Relaxed surfaces of YSb4Ni15 (P4/m)

Miller indices refer to the conventional cell with roughly a = 8.4 Å, c = 3.8 Å. A slab's termination, or an adsorbate's site, needn't be the most stable one. Unless it was free, the lattice is the bulk crystal's, which may come from another functional.

A (131) slab (60 Ni, 16 Sb and 4 Y atoms), relaxed in RPBE:
80
Lattice="9.2764 0 0 -4.5528 13.4382 0 0 0 22.0285" pbc="T T F"
Y 3.132 5.426 7.302
Sb 3.155 0.053 7.523
Sb 7.803 2.633 7.542
Sb -1.556 8.152 7.512
Sb 3.177 10.8 7.578
Ni 5.557 3.985 7.832
Ni -1.437 5.311 7.804
Ni 5.671 6.549 7.791
Ni 2.866 8.209 7.828
Ni 5.572 9.662 7.798
Ni 5.495 1.307 7.869
Ni 3.115 2.634 7.887
Ni 0.814 3.912 7.88
Ni 0.7 6.856 7.859
Ni 0.703 9.511 7.916
Ni -1.491 10.896 7.88
Ni -3.737 12.18 7.908
Ni 0.833 1.337 7.955
Ni 0.9 12.149 7.956
Ni 3.209 13.43 7.954
Ni 2.399 4.071 9.849
Ni 4.669 5.351 9.768
Ni 2.375 6.662 9.783
Ni -2.096 6.777 9.849
Ni 7.02 1.427 9.932
Sb 4.697 2.731 9.921
Ni 7.095 4.043 9.886
Sb 0.116 5.37 9.892
Ni 0.109 8.135 9.94
Y 4.711 8.111 9.862
Ni -2.135 9.412 9.852
Ni 2.334 9.61 9.904
Ni 4.617 10.879 9.893
Ni -2.168 12.292 9.912
Ni 4.63 0.104 9.967
Ni 2.367 1.398 10.013
Ni 0.032 2.681 9.99
Ni 2.374 12.203 10.008
Sb 0.054 0.024 10.098
Sb 0 10.865 10.069
Sb 6.244 5.489 11.93
Ni 6.266 2.831 12.039
Ni 3.931 4.114 12.015
Ni -0.628 6.747 12.02
Sb 1.745 8.085 11.96
Sb 6.182 0.142 12.136
Ni 8.479 1.469 12.143
Sb 1.601 2.781 12.108
Ni -0.722 4.086 12.097
Ni 1.668 5.408 12.061
Ni 3.913 6.659 12.117
Ni 6.405 8.072 12.136
Ni -0.589 9.34 12.125
Ni 1.637 10.815 12.088
Ni 3.899 1.441 12.18
Ni 3.88 9.539 12.176
Y -2.966 10.84 12.166
Ni 3.841 12.173 12.179
Ni -0.63 12.288 12.246
Ni 1.629 0.161 12.261
Ni 5.484 1.6 14.149
Ni 3.183 2.878 14.141
Ni 5.465 4.175 14.074
Ni -1.464 5.521 14.074
Ni 0.845 6.801 14.072
Ni 5.482 6.77 14.12
Ni 3.236 8.054 14.148
Ni 1.043 9.439 14.112
Ni 7.735 0.201 14.224
Ni 0.741 1.528 14.196
Ni 0.803 4.205 14.159
Ni 5.45 9.288 14.231
Ni -1.121 10.741 14.2
Ni 1.046 12.095 14.169
Ni -3.926 12.401 14.237
Sb 7.771 2.879 14.487
Sb 3.143 5.459 14.506
Sb -1.431 8.151 14.45
Sb 3.301 10.799 14.516
Y 3.166 0.087 14.726

A (131) slab with O added as an adsorbate (60 Ni, 1 O, 16 Sb and 4 Y atoms), relaxed in RPBE with the first 40 atoms held:
81
Lattice="9.2764 0 0 -4.5528 13.4382 0 0 0 22.0285" pbc="T T F"
Y 3.132 5.426 6.052
Sb 3.155 0.053 6.273
Sb 7.803 2.633 6.292
Sb -1.556 8.152 6.262
Sb 3.177 10.8 6.328
Ni 5.671 6.549 6.541
Ni 5.572 9.662 6.548
Ni 5.495 1.307 6.619
Ni 3.115 2.634 6.637
Ni 0.814 3.912 6.63
Ni 5.557 3.985 6.582
Ni -1.437 5.311 6.554
Ni 0.7 6.856 6.609
Ni 2.866 8.209 6.578
Ni -1.491 10.896 6.63
Ni 0.833 1.337 6.705
Ni 0.703 9.511 6.666
Ni 0.9 12.149 6.706
Ni -3.737 12.18 6.658
Ni 3.209 13.43 6.704
Ni 4.669 5.351 8.518
Ni 2.375 6.662 8.533
Ni 7.095 4.043 8.636
Ni 2.399 4.071 8.599
Sb 0.116 5.37 8.642
Ni -2.096 6.777 8.599
Y 4.711 8.111 8.612
Ni -2.135 9.412 8.602
Ni 4.617 10.879 8.643
Ni 4.63 0.104 8.717
Ni 7.02 1.427 8.682
Ni 0.032 2.681 8.74
Sb 4.697 2.731 8.671
Ni 0.109 8.135 8.69
Ni 2.334 9.61 8.654
Ni -2.168 12.292 8.662
Sb 0.054 0.024 8.848
Ni 2.367 1.398 8.763
Sb 0 10.865 8.819
Ni 2.374 12.203 8.758
Sb 6.243 5.488 10.673
Sb 1.729 8.088 10.708
Ni 6.265 2.836 10.775
Ni -0.715 4.082 10.844
Ni 3.935 4.118 10.752
Ni 1.665 5.402 10.812
Ni -0.63 6.755 10.768
Ni 1.653 10.814 10.832
Sb 6.185 0.135 10.882
Ni 3.897 1.429 10.941
Ni 8.466 1.471 10.887
Sb 1.604 2.778 10.854
Ni 3.9 6.655 10.856
Ni 6.41 8.067 10.875
Ni -0.607 9.381 10.911
Ni 3.873 9.539 10.906
Y -2.971 10.834 10.899
Ni 1.613 0.153 11.02
Ni 3.877 12.187 10.976
Ni -0.624 12.265 11.004
Ni 5.469 4.172 12.815
Ni -1.465 5.511 12.816
Ni 0.844 6.798 12.822
Ni 0.728 1.54 12.93
Ni 5.556 1.607 12.878
Ni 3.19 2.933 12.866
Ni 0.809 4.205 12.917
Ni 5.461 6.743 12.857
Ni 3.187 8.058 12.886
Ni 5.395 9.207 12.927
Ni 0.983 9.46 12.858
Ni 1.053 12.102 12.907
Ni 7.775 0.179 12.976
Ni -1.198 10.741 13.074
Ni -3.894 12.336 13.101
Sb 7.785 2.892 13.245
Sb -1.435 8.12 13.187
Sb 3.268 10.782 13.245
Sb 3.138 5.479 13.277
Y 3.21 0.17 13.606
O -2.359 11.836 14.101

A (131) slab with O added as an adsorbate (60 Ni, 1 O, 16 Sb and 4 Y atoms), relaxed in RPBE with the first 40 atoms held:
81
Lattice="9.2764 0 0 -4.5528 13.4382 0 0 0 22.0285" pbc="T T F"
Y 3.132 5.426 6.052
Sb 3.155 0.053 6.273
Sb 7.803 2.633 6.292
Sb -1.556 8.152 6.262
Sb 3.177 10.8 6.328
Ni 5.671 6.549 6.541
Ni 5.572 9.662 6.548
Ni 5.495 1.307 6.619
Ni 3.115 2.634 6.637
Ni 0.814 3.912 6.63
Ni 5.557 3.985 6.582
Ni -1.437 5.311 6.554
Ni 0.7 6.856 6.609
Ni 2.866 8.209 6.578
Ni -1.491 10.896 6.63
Ni 0.833 1.337 6.705
Ni 0.703 9.511 6.666
Ni 0.9 12.149 6.706
Ni -3.737 12.18 6.658
Ni 3.209 13.43 6.704
Ni 4.669 5.351 8.518
Ni 2.375 6.662 8.533
Ni 7.095 4.043 8.636
Ni 2.399 4.071 8.599
Sb 0.116 5.37 8.642
Ni -2.096 6.777 8.599
Y 4.711 8.111 8.612
Ni -2.135 9.412 8.602
Ni 4.617 10.879 8.643
Ni 4.63 0.104 8.717
Ni 7.02 1.427 8.682
Ni 0.032 2.681 8.74
Sb 4.697 2.731 8.671
Ni 0.109 8.135 8.69
Ni 2.334 9.61 8.654
Ni -2.168 12.292 8.662
Sb 0.054 0.024 8.848
Ni 2.367 1.398 8.763
Sb 0 10.865 8.819
Ni 2.374 12.203 8.758
Ni 3.932 4.109 10.742
Sb 6.241 5.498 10.668
Sb 1.752 8.074 10.699
Ni 6.274 2.845 10.767
Ni -0.728 4.105 10.836
Ni 1.673 5.395 10.802
Ni -0.624 6.747 10.766
Ni 1.626 10.793 10.806
Sb 6.169 0.156 10.878
Ni 3.873 1.434 10.937
Ni 8.506 1.508 10.925
Sb 1.594 2.77 10.882
Ni 3.908 6.641 10.856
Ni 6.412 8.079 10.88
Ni -0.597 9.318 10.853
Ni 3.884 9.533 10.92
Ni 1.602 0.156 10.985
Y -2.971 10.851 10.973
Ni 3.83 12.164 10.972
Ni -0.635 12.296 10.989
Ni 5.468 4.21 12.812
Ni -1.464 5.541 12.818
Ni 0.851 6.792 12.813
Ni 1.108 9.4 12.845
Ni 5.481 1.692 12.871
Ni 3.234 2.93 12.872
Ni 0.795 4.216 12.894
Ni 5.489 6.755 12.858
Ni 3.249 8.027 12.895
Ni -0.967 10.701 12.907
Ni 1.139 12.034 12.881
Ni 7.621 0.297 12.967
Ni 5.453 9.222 12.976
Ni 0.735 1.561 13.06
Ni -4.081 12.503 13.073
Sb 7.763 2.939 13.248
Sb -1.414 8.15 13.21
Sb 3.14 5.476 13.285
Sb 3.35 10.746 13.282
Y 3.261 0.065 13.578
O 1.287 0.224 14.285

A (131) slab with CO added as an adsorbate (1 C, 60 Ni, 1 O, 16 Sb and 4 Y atoms), relaxed in RPBE with the first 40 atoms held:
82
Lattice="9.2764 0 0 -4.5528 13.4382 0 0 0 22.0285" pbc="T T F"
Y 3.132 5.426 6.052
Sb 3.155 0.053 6.273
Sb 7.803 2.633 6.292
Sb -1.556 8.152 6.262
Sb 3.177 10.8 6.328
Ni 5.671 6.549 6.541
Ni 5.572 9.662 6.548
Ni 5.495 1.307 6.619
Ni 3.115 2.634 6.637
Ni 0.814 3.912 6.63
Ni 5.557 3.985 6.582
Ni -1.437 5.311 6.554
Ni 0.7 6.856 6.609
Ni 2.866 8.209 6.578
Ni -1.491 10.896 6.63
Ni 0.833 1.337 6.705
Ni 0.703 9.511 6.666
Ni 0.9 12.149 6.706
Ni -3.737 12.18 6.658
Ni 3.209 13.43 6.704
Ni 4.669 5.351 8.518
Ni 2.375 6.662 8.533
Ni 7.095 4.043 8.636
Ni 2.399 4.071 8.599
Sb 0.116 5.37 8.642
Ni -2.096 6.777 8.599
Y 4.711 8.111 8.612
Ni -2.135 9.412 8.602
Ni 4.617 10.879 8.643
Ni 4.63 0.104 8.717
Ni 7.02 1.427 8.682
Ni 0.032 2.681 8.74
Sb 4.697 2.731 8.671
Ni 0.109 8.135 8.69
Ni 2.334 9.61 8.654
Ni -2.168 12.292 8.662
Sb 0.054 0.024 8.848
Ni 2.367 1.398 8.763
Sb 0 10.865 8.819
Ni 2.374 12.203 8.758
Sb 6.243 5.481 10.676
Sb 1.75 8.089 10.703
Sb 6.193 0.148 10.836
Ni 6.265 2.806 10.81
Ni -0.721 4.086 10.841
Ni 3.937 4.108 10.769
Ni 1.677 5.413 10.805
Ni -0.619 6.748 10.762
Ni 3.895 1.431 10.937
Ni 8.473 1.448 10.929
Sb 1.6 2.787 10.851
Ni 3.915 6.655 10.853
Ni 6.42 8.066 10.879
Ni -0.579 9.338 10.874
Ni 3.877 9.542 10.909
Y -2.97 10.848 10.95
Ni 1.623 10.849 10.859
Ni 3.819 12.187 10.948
Ni 1.618 0.169 11.03
Ni -0.634 12.31 11.003
Ni 5.466 4.139 12.835
Ni -1.457 5.557 12.815
Ni 0.856 6.827 12.817
Ni 5.452 1.555 12.946
Ni 3.167 2.86 12.893
Ni 0.826 4.244 12.901
Ni 5.483 6.726 12.861
Ni 3.238 8.024 12.89
Ni 1.087 9.46 12.871
Ni -1.042 10.745 12.932
Ni 0.728 1.57 12.963
Ni 5.463 9.208 12.961
Ni 1.063 12.173 12.97
Ni -4.034 12.495 12.989
Ni 7.608 0.275 13.14
Sb 7.799 2.964 13.215
Sb -1.41 8.164 13.21
Sb 3.352 10.732 13.25
Sb 3.157 5.447 13.266
Y 3.091 0.066 13.528
C 5.93 0.178 14.241
O 5.705 0.182 15.435

A (131) slab with CO added as an adsorbate (1 C, 60 Ni, 1 O, 16 Sb and 4 Y atoms), relaxed in RPBE with the first 40 atoms held:
82
Lattice="9.2764 0 0 -4.5528 13.4382 0 0 0 22.0285" pbc="T T F"
Y 3.132 5.426 6.052
Sb 3.155 0.053 6.273
Sb 7.803 2.633 6.292
Sb -1.556 8.152 6.262
Sb 3.177 10.8 6.328
Ni 5.671 6.549 6.541
Ni 5.572 9.662 6.548
Ni 5.495 1.307 6.619
Ni 3.115 2.634 6.637
Ni 0.814 3.912 6.63
Ni 5.557 3.985 6.582
Ni -1.437 5.311 6.554
Ni 0.7 6.856 6.609
Ni 2.866 8.209 6.578
Ni -1.491 10.896 6.63
Ni 0.833 1.337 6.705
Ni 0.703 9.511 6.666
Ni 0.9 12.149 6.706
Ni -3.737 12.18 6.658
Ni 3.209 13.43 6.704
Ni 4.669 5.351 8.518
Ni 2.375 6.662 8.533
Ni 7.095 4.043 8.636
Ni 2.399 4.071 8.599
Sb 0.116 5.37 8.642
Ni -2.096 6.777 8.599
Y 4.711 8.111 8.612
Ni -2.135 9.412 8.602
Ni 4.617 10.879 8.643
Ni 4.63 0.104 8.717
Ni 7.02 1.427 8.682
Ni 0.032 2.681 8.74
Sb 4.697 2.731 8.671
Ni 0.109 8.135 8.69
Ni 2.334 9.61 8.654
Ni -2.168 12.292 8.662
Sb 0.054 0.024 8.848
Ni 2.367 1.398 8.763
Sb 0 10.865 8.819
Ni 2.374 12.203 8.758
Sb 6.249 5.502 10.69
Sb 1.764 8.084 10.715
Ni 6.266 2.838 10.796
Ni -0.713 4.078 10.841
Ni 3.939 4.123 10.763
Ni 1.682 5.408 10.804
Ni -0.622 6.746 10.78
Y -2.969 10.836 10.846
Ni 1.632 10.804 10.849
Sb 6.171 0.148 10.878
Ni 3.889 1.438 10.947
Ni 8.472 1.462 10.893
Sb 1.61 2.778 10.858
Ni 3.935 6.681 10.917
Ni 6.393 8.093 10.892
Ni -0.596 9.336 10.857
Ni 3.911 9.536 10.942
Ni 3.827 12.162 10.915
Ni 1.62 0.152 11.027
Ni -0.648 12.291 11.005
Ni 5.471 4.221 12.827
Ni -1.441 5.476 12.827
Ni 0.914 6.775 12.825
Ni 0.734 1.516 12.936
Ni 5.481 1.604 12.903
Ni 3.191 2.897 12.894
Ni 0.824 4.191 12.905
Ni 5.53 6.901 12.91
Ni 3.323 8.144 12.938
Ni 0.987 9.394 12.86
Ni 0.976 12.125 12.916
Ni 7.716 0.184 12.971
Ni -1.196 10.686 12.955
Ni -3.968 12.306 12.985
Sb 7.77 2.865 13.244
Sb -1.378 8.062 13.176
Sb 3.168 10.798 13.243
Sb 3.178 5.488 13.275
Ni 5.66 9.698 13.275
Y 3.131 0.091 13.6
C -2.706 11.249 14.009
O -2.392 11.815 15.095
